Relaxed point defects in ZrNbTc2 (Fm-3m)

Each is one defect in a periodic cell, named by the atoms that it adds and removes. Nearby atoms may have rearranged, and its site needn't be the most stable one. Unless it was free, the lattice is the bulk crystal's, which may come from another functional.

One Zr vacancy (Nb16Tc32Zr15), relaxed in r2SCAN:
63
Lattice="-6.4441 6.4441 -6.4441 6.4441 6.4441 -6.4441 6.4441 -6.4441 -6.4441" pbc="T T T"
Nb 6.437 6.437 -16.138
Tc 4.827 4.827 -14.533
Tc 8.049 4.826 -14.51
Tc 4.826 8.049 -14.51
Nb 9.683 0.012 -12.876
Zr 3.207 3.207 -12.913
Nb 6.44 3.213 -12.876
Zr 9.66 3.222 -12.885
Nb 3.213 6.44 -12.876
Zr 6.441 6.441 -12.9
Nb 0.012 9.683 -12.876
Zr 3.222 9.66 -12.885
Tc 1.535 1.535 -11.353
Tc 4.802 1.611 -11.278
Tc 8.049 1.614 -11.274
Tc 11.289 1.58 -11.309
Tc 1.611 4.802 -11.278
Tc 4.826 4.826 -11.282
Tc 1.614 8.049 -11.274
Tc 1.58 11.289 -11.309
Tc 8.037 4.832 -11.247
Tc 4.832 8.037 -11.247
Zr 3.207 -0.024 -9.682
Nb 6.44 0.012 -9.676
Zr 9.66 0.003 -9.666
Zr -0.024 3.207 -9.682
Nb 3.196 3.196 -9.693
Nb 9.638 3.217 -9.671
Nb 0.012 6.44 -9.676
Nb 3.217 9.638 -9.671
Zr 0.003 9.66 -9.666
Zr 6.371 3.278 -9.611
Zr 3.278 6.371 -9.611
Tc 4.827 -1.645 -8.061
Tc 8.049 -1.622 -8.062
Tc 1.611 1.611 -8.086
Tc 4.826 1.606 -8.063
Tc 8.037 1.641 -8.057
Tc -1.645 4.827 -8.061
Tc 1.606 4.826 -8.063
Tc -1.622 8.049 -8.062
Tc 1.641 8.037 -8.057
Tc 7.962 4.903 -7.986
Tc 4.903 7.962 -7.986
Nb 6.437 -3.25 -6.451
Zr 3.278 3.278 -6.518
Nb -3.25 6.437 -6.451
Tc 6.416 6.416 -6.472
Nb 3.213 0.012 -6.449
Zr 6.441 -0.011 -6.447
Nb 0.012 3.213 -6.449
Zr -0.011 6.441 -6.447
Tc 4.832 1.641 -4.851
Tc 1.641 4.832 -4.851
Tc 4.903 4.903 -4.927
Tc 4.826 -1.622 -4.84
Tc 1.614 1.614 -4.84
Tc -1.622 4.826 -4.84
Nb 3.217 3.217 -3.251
Nb 0.012 0.012 -3.206
Zr 3.222 0.003 -3.229
Zr 0.003 3.222 -3.229
Tc 1.58 1.58 -1.599

One Nb vacancy (Nb15Tc32Zr16), relaxed in r2SCAN:
63
Lattice="-6.4441 6.4441 -6.4441 6.4441 6.4441 -6.4441 6.4441 -6.4441 -6.4441" pbc="T T T"
Zr 6.451 3.213 -16.085
Zr 3.213 6.45 -16.085
Tc 4.832 1.61 -14.493
Tc 1.61 4.832 -14.493
Tc 4.832 4.832 -14.49
Nb 3.192 0.001 -12.887
Zr 6.421 0.006 -12.882
Nb 0.001 3.192 -12.887
Zr 3.213 3.213 -12.912
Nb 6.435 3.223 -12.853
Zr 0.006 6.421 -12.882
Nb 3.223 6.435 -12.853
Nb 9.619 0.041 -12.847
Nb 0.041 9.619 -12.847
Tc 4.832 -1.604 -11.278
Tc 1.618 1.618 -11.27
Tc 4.797 1.636 -11.252
Tc 8.028 1.628 -11.26
Tc 11.275 1.599 -11.289
Tc -1.604 4.832 -11.278
Tc 1.636 4.797 -11.252
Tc 4.805 4.805 -11.269
Tc 8.031 4.842 -11.267
Tc 1.628 8.028 -11.26
Tc 4.842 8.031 -11.267
Tc 1.6 11.275 -11.289
Zr 6.451 -3.197 -9.675
Nb 0.001 0.001 -9.696
Zr 3.213 -0.024 -9.675
Nb 6.435 0.035 -9.665
Zr -0.024 3.213 -9.675
Tc 3.157 3.157 -9.731
Nb 9.627 3.223 -9.665
Nb 0.035 6.435 -9.665
Zr -3.197 6.45 -9.675
Nb 3.223 9.626 -9.665
Zr 6.324 3.308 -9.58
Zr 3.308 6.324 -9.58
Tc 1.61 -1.604 -8.056
Tc 4.832 -1.602 -8.056
Tc -1.604 1.61 -8.056
Tc 1.636 1.636 -8.091
Tc 4.805 1.619 -8.084
Tc -1.602 4.832 -8.056
Tc 1.62 4.805 -8.084
Tc 8.056 4.83 -8.058
Tc 4.83 8.056 -8.058
Tc 8.031 1.622 -8.046
Tc 1.622 8.031 -8.046
Zr 3.308 3.308 -6.564
Zr 0.006 0.006 -6.467
Nb 3.223 0.035 -6.454
Nb 0.035 3.223 -6.454
Zr 6.355 6.355 -6.533
Zr 3.213 -3.197 -6.438
Zr -3.197 3.213 -6.438
Tc 1.628 1.628 -4.86
Tc 4.842 1.622 -4.857
Tc 1.622 4.842 -4.857
Tc 4.83 4.83 -4.833
Nb 0.041 0.041 -3.269
Nb 3.223 3.223 -3.262
Tc 1.6 1.599 -1.613

One Tc vacancy (Nb16Tc31Zr16), relaxed in r2SCAN:
63
Lattice="-6.4441 6.4441 -6.4441 6.4441 6.4441 -6.4441 6.4441 -6.4441 -6.4441" pbc="T T T"
Tc 4.843 4.843 -17.711
Nb 3.22 3.22 -16.081
Nb 6.402 6.402 -16.068
Tc 4.818 4.818 -14.484
Nb 9.696 0.002 -12.886
Nb 6.415 3.22 -12.886
Zr 9.643 3.229 -12.895
Nb 3.22 6.415 -12.886
Zr 6.437 6.437 -12.865
Zr 3.229 9.643 -12.895
Nb 0.002 9.696 -12.886
Zr 0.081 0.081 -12.808
Zr 3.141 3.141 -12.808
Tc 4.84 1.611 -11.277
Tc 8.055 1.611 -11.277
Tc 11.27 1.611 -11.277
Tc 1.611 4.84 -11.277
Tc 4.823 4.823 -11.267
Tc 1.611 8.055 -11.277
Tc 1.611 11.27 -11.277
Nb 3.22 -3.193 -9.668
Nb 6.415 0.002 -9.668
Zr 9.643 -0.007 -9.659
Zr 3.141 0.081 -9.747
Zr 0.081 3.141 -9.747
Nb -3.193 3.22 -9.668
Zr 6.467 3.229 -9.659
Nb 0.002 6.415 -9.668
Zr 3.229 6.467 -9.659
Zr -0.007 9.643 -9.659
Nb 3.264 3.264 -9.624
Tc 1.601 -1.601 -8.065
Tc 4.818 -1.596 -8.071
Tc -1.601 1.601 -8.065
Tc 4.823 1.621 -8.065
Tc 8.055 1.611 -8.055
Tc -1.596 4.818 -8.071
Tc 1.621 4.823 -8.065
Tc 1.611 8.055 -8.055
Tc 4.843 -4.823 -8.045
Tc 8.045 -1.621 -8.045
Tc 1.611 1.611 -8.048
Tc -4.823 4.843 -8.045
Tc 4.849 4.849 -8.04
Tc -1.621 8.045 -8.045
Nb 6.402 -3.18 -6.486
Nb 3.22 0.002 -6.473
Zr 6.437 0.023 -6.451
Nb 0.002 3.22 -6.473
Nb -3.18 6.402 -6.486
Zr 0.023 6.437 -6.451
Zr 3.229 3.229 -6.421
Tc 1.611 -1.611 -4.833
Tc 4.843 -1.621 -4.843
Tc -1.611 1.611 -4.833
Tc 1.611 1.611 -4.833
Tc 4.833 1.611 -4.833
Tc -1.621 4.843 -4.843
Tc 1.611 4.833 -4.833
Nb 0.002 0.002 -3.193
Zr 3.229 -0.007 -3.245
Zr -0.007 3.229 -3.245
Tc 1.611 1.611 -1.618
